Relaxed structures from a DFT study of the gas-phase reaction Hf(CH3)2Cp2 + SiH3NHSiH3 → Hf(N(SiH3)2)(CH3)2Cp + CpH; second reactant: a molecular model of an imide bridge, surface modeled: silicon nitride

They can include metastable forms and fragments. Learned potentials proposed many of the starting structures.

A free molecule (7 C, 17 H, 1 Hf, 1 N and 2 Si atoms, singlet), relaxed in ωB97X-D3(BJ):
28
pbc="F F F"
Hf 0.42 -0.136 0.053
C 1.556 -0.729 -1.765
H 1.343 -1.797 -1.966
H 1.309 -0.165 -2.68
H 2.646 -0.641 -1.607
C 1.396 -1.419 1.594
H 2.494 -1.364 1.469
H 1.174 -1.182 2.647
H 1.107 -2.473 1.423
C 0.115 2.267 -0.547
H -0.403 2.478 -1.484
C 1.516 2.096 -0.391
H 2.26 2.161 -1.184
C 1.77 1.808 0.973
H 2.744 1.601 1.416
C 0.53 1.799 1.659
H 0.387 1.59 2.719
C -0.494 2.092 0.721
H -1.562 2.155 0.934
Si -2.031 -1.114 -1.955
H -1.643 -2.417 -2.558
H -1.485 -0.032 -2.82
H -3.518 -1.02 -1.972
N -1.437 -0.935 -0.355
Si -2.362 -1.131 1.069
H -3.606 -0.313 1.063
H -1.497 -0.641 2.187
H -2.731 -2.542 1.357
